Relaxed structures: amorphous Si61Al34Ca5 oxynitride with 31% N

A learned potential made each cell by melting and quenching, and DFT then relaxed it at 0 K.

A cell of the glass, with its volume free (Al13Ca2N19O41Si24), relaxed in r2SCAN+rVV10:
99
Lattice="10.4963 0 0 0 10.4963 0 0 0 10.4963" pbc="T T T"
Al 7.632 5.206 0.006
Al 3.248 8.358 0.118
O 0.925 4.158 0.245
O 4.095 6.778 0.242
N 8.61 8.595 0.238
Si 2.241 3.113 0.45
O 5.892 9.168 0.355
N 2.828 10.258 0.543
Si 9.742 7.365 0.636
O 9.202 2.538 0.725
N 6.742 3.56 0.68
Si 5.89 0.246 0.837
O 10.403 10.46 1.028
O 7.482 0.625 1.126
O 8.801 6.072 1.196
O 3.357 3.926 1.254
Si 1.399 0.373 1.502
N 1.492 2.04 1.541
Al 8.809 9.932 1.485
O 5.74 5.746 1.781
Al 0.016 3.003 1.905
O 3.707 8.316 1.897
O 0.048 7.904 1.967
Al 7.916 2.415 2.067
Si 6.273 4.284 2.171
Si 4.5 6.777 2.183
Si 3.509 9.942 2.168
N 4.924 0.41 2.286
O 10.466 4.578 2.641
Si 3.58 4.113 2.849
N 7.804 4.212 2.837
Si 9.042 5.308 2.753
N 5.115 3.368 3.039
N 3.404 5.775 3.048
N 2.023 10.091 3.006
O 8.659 9.326 3.133
O 9.391 2.155 3.207
O 6.94 1.581 3.431
Si 5.322 1.718 3.425
O 5.412 7.562 3.382
Si 9.76 8.114 3.421
O 9.103 6.666 3.641
O 2.759 3.185 3.907
Si 1.735 9.206 4.513
Si 9.504 2.841 4.734
O 2.773 7.997 4.736
O 4.666 1.207 4.832
O 7.066 5.995 4.814
Al 3.096 6.28 4.767
Si 5.881 7.078 4.848
N 0.163 8.523 4.773
O 0.567 2.67 4.889
Ca 7.404 10.395 4.903
O 9.237 4.407 5.058
Si 1.949 3.367 5.286
O 4.71 6.083 5.559
N 2.123 4.971 5.741
N 6.352 8.446 5.739
O 1.941 10.311 5.695
Si 8.119 5.319 5.847
O 8.755 2.026 5.971
Si 4.883 1.702 6.415
Al 10.246 7.67 6.399
O 4.589 3.278 6.52
O 6.494 1.449 6.563
O 8.935 6.538 6.552
O 2.083 2.336 6.655
N 7.157 4.237 6.724
Si 2.453 0.639 6.934
Si 7.558 2.628 7.043
Al 5.322 4.828 7.001
O 1.222 6.891 7.212
Si 2.055 5.478 7.333
Si 6.403 8.089 7.332
N 4.042 0.679 7.482
O 5.676 6.712 7.803
O 10.285 8.826 7.757
O 3.46 5.613 8.094
O 1.637 0.558 8.332
O 1.026 4.516 8.256
Al 1.38 2.493 8.386
N 7.134 8.99 8.474
Al 1.037 7.951 8.647
O 10.214 2.169 8.825
N 7.63 2.259 8.752
Ca 9.197 10.409 8.793
O 5.498 4.387 8.927
O 2.616 8.433 9.049
Al 4.827 6.008 9.296
Al 3.419 0.851 9.377
N 2.8 2.564 9.508
N 9.054 4.601 9.479
Si 8.982 2.914 9.585
Si 0.162 5.106 9.623
Al 6.026 2.849 9.667
N 0.285 6.789 9.918
Si 7.092 8.296 10.003
O 5.243 1.211 10.141
O 6.725 6.686 10.064

A cell of the glass, with its volume free (Al14Ca2N18O42Si23), relaxed in r2SCAN+rVV10:
99
Lattice="10.4318 0 0 0 10.4318 0 0 0 10.4318" pbc="T T T"
Si 0.635 4.236 0.122
Si 9.657 10.032 0.097
Al 4.611 7.943 0.196
N 3.449 1.419 0.325
O 7.488 6.506 0.404
O 8.642 0.935 0.601
O 9.747 3.379 0.557
N 5.573 9.617 0.854
O 0.488 10.144 1.048
O 4.915 4.589 1.114
N 1.513 5.21 1.215
Al 3.355 5.632 1.171
Si 8.482 7.542 1.188
Al 2.006 9.317 1.253
O 4.54 6.997 1.748
O 7.919 2.96 1.993
O 1.787 7.746 1.965
Al 2.879 1.59 2.073
N 9.592 6.614 2.102
Si 0.871 6.448 2.162
Al 8.507 1.373 2.334
Si 6.384 9.599 2.268
N 7.798 8.587 2.47
O 2.283 0.021 2.637
O 6.932 0.692 2.717
O 7.045 5.349 2.687
Al 5.399 5.787 2.727
O 2.036 2.988 2.803
Si 7.566 3.956 3.22
O 9.905 1.321 3.253
O 4.153 2.094 3.357
O 5.285 9.602 3.511
N 3.893 5.021 3.603
Al 0.755 0.206 3.657
Si 9.466 5.987 3.696
Al 5.74 1.474 3.776
Si 3.225 3.492 3.817
O 0.724 5.972 3.817
O 9.019 4.424 3.911
Si 8.665 8.577 4.037
O 10.221 9.161 4.016
N 6.558 3.086 4.241
O 5.581 6.699 4.375
Al 4.865 8.302 4.541
Ca 0.317 3.049 4.563
N 8.797 7.054 4.808
O 1.483 1.107 4.954
O 7.721 9.444 5.028
Si 4.182 5.971 5.089
O 2.562 3.555 5.326
N 3.356 7.509 5.257
O 6.147 0.986 5.462
Ca 0.929 7.829 5.67
Si 6.884 2.548 5.794
O 8.481 2.367 5.927
O 5.366 9.082 6.174
Si 6.738 10.021 6.172
O 7.172 5.26 6.413
N 4.474 4.895 6.455
Al 8.423 6.426 6.532
Al 1.795 1.006 6.661
Al 3.643 8.684 6.738
O 2.354 9.801 6.801
O 10.258 0.994 6.933
N 0.102 3.615 6.896
Si 3.041 3.926 6.92
O 10.138 6.262 7.062
N 6.15 2.898 7.244
O 9.757 8.755 7.229
Si 9.431 2.479 7.287
Si 5.98 4.593 7.3
N 7.599 0.067 7.524
Si 9.297 10.243 7.644
N 2.773 2.324 7.661
N 2.155 5.219 7.741
Si 0.462 4.959 7.751
O 3.632 7.587 7.983
O 8.104 6.998 8.242
Al 6.713 1.576 8.46
N 8.53 2.352 8.703
Si 2.555 6.666 8.674
Al 9.849 7.627 8.69
N 6.203 5.139 8.948
O 1.156 7.441 8.95
O 5.278 0.649 9.013
O 10.038 0.064 9.066
O 4.256 3.544 9.335
O 10.381 5.092 9.316
Si 6.884 6.663 9.318
Si 3.033 2.462 9.396
O 5.798 7.804 9.361
O 1.679 3.149 9.988
Si 5.569 4.064 10.121
O 3.406 6.458 10.069
O 6.702 2.826 10.282
N 9.16 8.436 10.349
Si 4.526 0.128 10.35
Si 8.442 2.61 10.358
O 3.315 9.258 10.427

A cell of the glass, with its volume free (Al13Ca2N19O41Si24), relaxed in r2SCAN+rVV10:
99
Lattice="10.4747 0 0 0 10.4747 0 0 0 10.4747" pbc="T T T"
Al 1.747 7.471 0.113
N 5.549 9.079 0.157
Si 4.797 0.132 0.336
O 7.333 3.61 0.333
Al 0.118 10.334 0.475
O 5.74 1.397 0.709
Si 7.257 1.974 0.725
Al 5.838 4.574 0.922
O 1.243 9.008 0.94
O 5.812 6.322 0.956
O 3.402 7.518 1.001
Si 4.983 7.68 1.232
O 1.342 2.366 1.392
O 3.489 4.862 1.382
O 8.625 8.061 1.428
O 3.799 0.026 1.623
O 7.896 1.731 2.149
N 10.124 10.348 2.328
O 1.346 6.344 2.372
O 5.914 3.853 2.513
Si 2.658 5.386 2.673
Si 9.086 8.968 2.668
Al 1.182 9.269 2.686
N 5.247 8.41 2.778
Si 1.241 2.625 2.947
Si 4.09 9.673 3.016
Al 8.944 0.983 3.285
O 10.097 2.653 3.304
O 1.966 4.027 3.339
O 9.445 5.552 3.382
O 10.36 8.095 3.415
N 7.888 9.687 3.531
Si 0.274 6.464 3.643
O 2.643 9.239 3.589
O 1.915 1.433 3.85
O 3.513 6.153 3.858
Si 6.377 9.083 3.901
Al 9.186 3.973 4.046
Si 6.147 3.925 4.068
N 5.193 10.443 4.155
O 6.539 5.477 4.433
O 7.6 3.209 4.6
N 4.85 3.07 4.899
O 9.092 1.095 5.126
N 1.108 6.22 5.072
Si 5.104 1.357 5.165
Si 2.769 6.543 5.323
N 6.528 8.093 5.392
Si 2.045 1.329 5.51
O 9.906 4.106 5.614
Si 6.526 6.404 5.751
O 3.674 0.921 5.971
N 2.072 2.905 6.091
Si 3.627 3.54 6.062
Al 1.142 4.573 6.097
O 3.041 5.066 6.125
Si 9.911 0.074 6.2
N 1.066 0.212 6.218
O 6.383 1.229 6.157
Al 7.948 2.062 6.198
O 9.391 9.032 6.179
N 3.293 7.655 6.459
Ca 4.855 9.368 6.502
O 5.382 5.631 6.614
Al 7.89 8.414 6.686
N 7.917 6.403 6.888
Al 9.212 4.797 7.079
O 9.069 0.765 7.487
O 8.257 3.285 7.471
O 4.495 3.375 7.581
O 0.424 5.063 7.666
Si 4.998 4.941 8.049
Si 3.508 7.283 8.109
N 7.149 9.565 8.11
O 5.104 7.931 8.27
Ca 2.009 10.238 8.343
Si 7.598 6.097 8.585
Si 8.324 0.145 8.838
O 6.409 5.049 8.799
N 3.74 5.729 8.805
O 8.826 5.108 8.969
O 2.486 8.14 9.029
Al 4.012 2.481 9.239
Si 6.297 8.558 9.216
O 4.098 0.707 9.394
Al 8.531 3.269 9.358
Al 0.196 5.379 9.438
N 2.433 3.232 9.593
N 7.547 7.42 9.562
N 0.734 0.945 9.711
N 8.027 1.497 9.762
N 10.385 7.121 9.941
O 9.195 9.579 9.9
O 10.263 3.557 9.98
O 4.762 3.834 10.122
Si 1.066 2.476 10.227
Si 3.112 4.725 10.172
O 1.74 5.628 10.307
Si 9.017 7.9 10.322

A cell of the glass, with its volume free (Al13Ca2N19O43Si25), relaxed in r2SCAN+rVV10:
102
Lattice="11.1486 0 0 0 11.1486 0 0 0 11.1486" pbc="T T T"
O 2.22 2.299 0.022
O 0.894 4.544 0.325
N 5.354 6.424 0.281
Si 2.384 8.422 0.319
O 2.659 6.857 0.361
Al 0.62 1.553 0.481
Ca 3.751 0.444 0.555
Si 3.831 5.742 0.564
O 9.623 5.31 0.791
O 10.623 9.906 0.849
O 6.706 9.107 0.887
Al 6.864 7.35 1.001
O 1.496 0.298 1.423
Si 10.828 4.163 1.35
N 10.739 2.526 1.62
O 6.005 0.778 1.684
O 1.87 8.886 1.789
Si 0.753 10.078 1.825
O 3.774 5.066 1.999
Si 6.499 10.31 1.981
Si 9.453 6.032 2.342
N 7.853 6.609 2.428
O 10.433 7.346 2.48
Al 6.386 2.234 2.701
O 5.161 9.851 2.796
O 7.957 10.327 2.77
N 10.313 4.678 3.004
Al 9.775 2.715 3.181
N 8.042 2.14 3.264
O 0.173 9.846 3.317
Al 4.514 5.131 3.547
N 5.515 3.525 3.695
Si 10.96 8.286 3.67
O 5.571 6.651 3.76
Si 7.201 7.007 3.96
Al 5.15 8.579 3.968
Si 8.187 9.78 4.297
O 3.029 5.725 4.453
N 6.937 8.624 4.472
O 3.577 8.424 4.569
Ca 0.865 4.841 4.709
N 0.945 7.533 4.706
N 9.656 8.776 4.846
Si 8.274 1.598 4.854
N 9.966 2 4.919
Si 2.643 7.222 5.04
O 8.276 6.496 5.098
O 8.138 11.117 5.197
Si 5.634 3.109 5.368
O 4.241 2.333 5.649
N 7.092 2.289 5.954
Al 0.069 8.547 6.04
Si 8.83 7.713 6.096
O 5.509 4.475 6.275
Al 2.902 1.675 6.383
Si 10.686 1.833 6.437
N 1.264 2.421 6.456
O 6.066 6.961 6.729
O 2.886 7.05 6.664
O 3.134 0.052 6.82
O 10.265 7.225 6.813
O 0.795 5.111 6.919
O 7.972 5.072 7.12
N 1.256 9.156 7.133
Si 6.392 5.457 7.196
N 8.168 8.773 7.212
N 10.4 0.419 7.33
N 10.244 3.195 7.438
Al 6.427 8.453 7.53
Si 0.751 3.624 7.588
Si 7.122 1.937 7.673
Si 2.143 7.869 7.832
O 5.442 9.895 7.758
Si 2.241 10.314 7.787
Al 8.955 10.372 7.902
Al 11.043 6.165 8.046
O 5.5 1.684 8.078
Si 8.971 4.133 8.069
N 7.556 0.37 8.217
Si 5.909 0.139 8.509
O 3.173 9.025 8.537
O 7.83 3.073 8.601
O 5.974 5.36 8.796
O 1.277 6.929 8.766
O 1.569 0.098 8.906
Si 11.037 0.274 8.948
O 1.545 3.677 8.996
N 9.8 5.268 9.006
O 5.765 7.95 9.219
N 10.147 10.009 9.297
Al 4.629 9.292 9.597
Si 6.089 6.481 9.932
O 5.142 10.972 9.922
O 10.93 1.371 10.122
Al 9.308 6.21 10.408
Si 2.039 3.785 10.539
O 1.224 8.92 10.462
O 3.427 4.61 10.59
O 7.616 6.702 10.564
Si 10.724 9.101 10.558
O 10.098 7.659 10.708
O 3.73 9.254 11.117

A cell of the glass, with its volume free (Al13Ca2N19O41Si24), relaxed in r2SCAN+rVV10:
99
Lattice="10.6823 0 0 0 10.6823 0 0 0 10.6823" pbc="T T T"
Si 8.641 2.653 0.064
O 10.07 1.84 0.197
N 3.954 6.796 0.504
Si 10.329 8.522 0.509
Si 0.351 0.618 0.583
O 1.929 0.926 0.792
Si 2.84 5.632 0.849
Si 7.228 8.82 1.172
O 6.921 10.449 1.199
Al 4.596 2.886 1.297
O 8.887 8.634 1.275
O 3.52 4.255 1.514
O 0.874 8.228 1.484
N 7.773 2.382 1.704
O 4.161 1.288 1.858
O 3.316 9.547 1.895
O 10.638 0.139 2.084
Si 2.831 0.348 2.088
Si 7.195 0.856 2.384
O 2.207 6.022 2.415
O 6.751 8.297 2.631
O 9.089 4.935 2.887
Al 1.239 7.399 2.935
O 5.053 3.107 3.003
Al 8.42 3.381 3.232
Al 3.042 4.663 3.235
O 8.429 0.22 3.28
Si 9.973 0.766 3.412
N 2.539 0.837 3.711
Al 4.336 1.544 3.735
O 10.399 6.974 3.682
N 5.97 0.54 3.779
N 9.969 2.41 3.754
O 1.907 3.564 3.815
Al 5.798 9.187 3.769
Ca 8.897 8.603 4.089
Si 9.706 5.625 4.193
O 1.82 8.304 4.213
Al 5.507 3.86 4.463
O 4.237 5.141 4.459
O 4.378 8.681 4.472
Si 0.583 3.166 4.636
N 7.273 3.85 4.71
N 10.516 10.584 4.777
Si 1.516 0.465 5.05
O 10.624 4.616 5.085
O 7.047 9.347 5.112
O 8.538 6.2 5.246
Si 2.983 8.541 5.244
O 4.65 2.497 5.372
Si 6.519 0.167 5.485
N 1.09 2.014 5.888
Si 7.502 5.066 5.87
N 2.436 10.055 6.012
Al 9.546 0.836 6.126
O 7.735 1.028 6.223
Al 4.216 5.774 6.15
O 6.04 5.827 6.268
N 3.227 7.289 6.388
N 5.229 0.032 6.594
O 9.534 2.556 6.945
Si 4.34 2.732 6.986
O 3.943 4.277 7.1
Si 3.546 10.679 7.069
O 3.329 1.566 7.547
Si 0.371 2.043 7.507
N 7.732 4.499 7.493
Al 7.839 2.646 7.563
N 10.466 0.432 7.718
O 5.795 2.495 7.804
O 10.67 8.432 7.856
O 6.623 8.843 7.856
Si 3.499 7.704 8.002
Si 5.498 9.927 8.112
Al 6.314 5.695 8.177
N 0.001 5.561 8.276
N 3.835 9.44 8.309
N 4.837 6.836 8.544
O 7.925 6.776 8.525
O 0.972 2.85 8.729
Al 8.937 5.284 8.683
Si 0.478 7.094 8.684
Si 10.202 9.788 8.671
O 2.101 7.427 8.893
Si 7.522 8.254 9.065
O 8.663 9.391 9.158
O 5.766 0.299 9.302
Si 6.07 1.892 9.389
N 7.721 2.175 9.405
Al 0.537 4.335 9.535
O 6.215 5.344 9.958
O 9.351 4.124 10.143
O 10.335 7.313 10.128
Si 5.302 6.691 10.218
N 0.203 9.907 10.274
O 5.12 2.656 10.389
N 6.567 8.044 10.494
O 1.652 5.076 10.621
Ca 2.763 8.875 10.673

A cell of the glass, with its volume free (Al14Ca2N18O42Si23), relaxed in r2SCAN+rVV10:
99
Lattice="10.4331 0 0 0 10.4331 0 0 0 10.4331" pbc="T T T"
N 8.854 9.725 0.027
Si 0.122 9.857 0.008
O 0.845 8.437 0.142
Ca 5.85 4.677 0.168
O 6.408 8.244 0.23
Al 7.817 0.719 0.384
O 1.727 4.197 0.358
O 3.718 0.372 0.478
O 6.287 0.325 0.899
O 10.382 5.951 1.047
O 0.622 0.499 1.133
O 7.988 4.793 1.104
Si 10.31 1.95 1.18
N 2.578 6.641 1.254
Si 1.438 5.373 1.464
Si 4.869 0.117 1.577
N 8.664 1.697 1.745
Al 8.737 6.244 1.681
O 5.245 6.329 1.673
Si 6.04 7.731 1.735
O 6.382 2.975 2.003
O 4.163 4.018 2.093
Al 7.983 3.487 2.16
N 4.863 8.973 2.323
O 0.303 2.957 2.354
Al 3.674 5.711 2.452
N 7.532 7.444 2.539
O 4.71 1.266 2.739
Si 5.019 2.895 2.832
N 1.89 4.944 3.042
Si 8.509 1.332 3.471
Si 1.392 3.438 3.481
O 2.413 2.162 3.627
Si 4.001 8.404 3.69
N 8.951 5.588 3.778
O 8.36 3.003 3.904
O 3.955 6.762 3.959
N 7.624 0.027 4.079
Si 7.822 6.856 4.113
O 2.628 9.119 4.115
O 9.833 0.971 4.319
O 5.287 3.31 4.407
O 0.117 9.063 4.749
Al 5.901 10.213 4.683
Si 9.201 4.269 4.795
O 5.173 8.611 4.85
Si 8.988 9.6 4.995
Si 2.874 1.606 5.109
N 0.43 3.486 5.079
O 6.631 6.323 5.084
O 8.318 8.083 5.138
N 4.347 0.734 5.259
Si 1.594 9.482 5.335
Al 5.006 6.822 5.507
N 1.594 0.722 5.795
Al 10.43 1.639 5.841
N 3.065 3.162 5.923
Si 4.756 3.49 5.941
O 1.635 5.7 6.242
Si 1.661 4.104 6.314
O 8.536 4.3 6.268
O 4.925 5.038 6.423
O 6.369 10.297 6.532
N 9.102 10.183 6.668
Si 4.935 0.787 6.824
N 1.812 8.71 6.875
N 5.585 2.386 7.014
N 4.379 7.329 7.172
Ca 8.009 6.532 7.257
Al 1.276 6.969 7.366
O 9.916 2.239 7.454
Al 0.125 9.339 7.593
Si 7.651 10.138 7.572
O 1.395 3.732 7.913
Al 8.93 3.694 7.93
Si 4.861 5.907 7.946
O 10.066 7.656 7.91
Al 3.536 8.781 7.914
N 4.182 0.114 8.139
O 7.515 8.713 8.366
Si 6.328 2.317 8.529
O 9.477 5.171 8.557
O 6.315 5.902 8.601
O 7.277 0.885 8.722
Al 0.797 2.013 8.744
O 0.499 0.054 8.922
O 7.449 3.376 8.876
O 3.962 4.941 8.912
N 1.56 6.399 9.109
O 2.463 1.931 9.247
Al 2.257 4.671 9.224
Si 3.814 1.129 9.481
O 5.123 2.22 9.626
Al 10.153 6.378 9.586
O 3.31 8.416 9.593
Si 7.85 8.436 9.983
O 10.131 2.422 10.087
O 8.65 7.078 10.279
Si 2.23 7.495 10.3
